Relaxed crystal structures

Tl2Cu2SnTe4 (Fmm2), relaxed in r2SCAN:
{"group": "Fmm2", "cell": {"a": 11.879, "b": 12.328, "c": 7.178}, "sites": [["Tl", "8b", 0.25, 0.25, 0], ["Cu", "8d", 0.1117, 0, 0.0872], ["Sn", "4a", 0, 0, 0.5049], ["Te", "8c", 0, 0.1677, 0.2392], ["Te", "8d", 0.1836, 0, 0.7474]]}

Tl2Cu2SnTe4 (Ibam), relaxed in r2SCAN:
{"group": "Ibam", "cell": {"a": 5.346, "b": 13.467, "c": 15.366}, "sites": [["Tl", "8j", 0.2604, 0.4001, 0], ["Cu", "8g", 0, 0.2553, 0.25], ["Sn", "4a", 0, 0, 0.25], ["Te", "16k", 0.2483, 0.1352, 0.1413]]}

Cu2ZnSnTe2Se2 (C2), relaxed in r2SCAN:
{"group": "C2", "cell": {"a": 13.194, "b": 5.912, "c": 5.901, "beta": 116.37}, "sites": [["Cu", "4c", 0.2498, 0, 0.276], ["Zn", "2a", 0, 0.5186, 0], ["Sn", "2b", 0, 0.978, 0.5], ["Te", "4c", 0.1382, 0.2588, 0.8963], ["Se", "4c", 0.133, 0.7393, 0.3719]]}

Ag2HgSnTe2S2 (C2), relaxed in r2SCAN:
{"group": "C2", "cell": {"a": 13.778, "b": 6.082, "c": 6.083, "beta": 115.1}, "sites": [["Ag", "4c", 0.2487, 0, 0.3127], ["Hg", "2a", 0, 0.5249, 0], ["Sn", "2b", 0, 0.0463, 0.5], ["Te", "4c", 0.1383, 0.7775, 0.8702], ["S", "4c", 0.1152, 0.2593, 0.3659]]}

Ag2HgSnTe2S2 (C2), relaxed in r2SCAN:
{"group": "C2", "cell": {"a": 8.855, "b": 12.056, "c": 6.329, "beta": 136.58}, "sites": [["Ag", "2a", 0, 0, 0], ["Sn", "2a", 0, 0.4839, 0], ["Ag", "2b", 0, 0.6849, 0.5], ["Hg", "2b", 0, 0.2309, 0.5], ["Te", "4c", 0.2246, 0.8527, -0.039], ["S", "4c", 0.7394, 0.099, 0.4647]]}

Cu2MgSnS4 (I-42m), relaxed in r2SCAN:
{"group": "I-42m", "cell": {"a": 5.523, "c": 10.813}, "sites": [["Cu", "4d", 0, 0.5, 0.25], ["Mg", "2a", 0, 0, 0], ["Sn", "2b", 0, 0, 0.5], ["S", "8i", 0.2484, 0.2484, 0.3641]]}
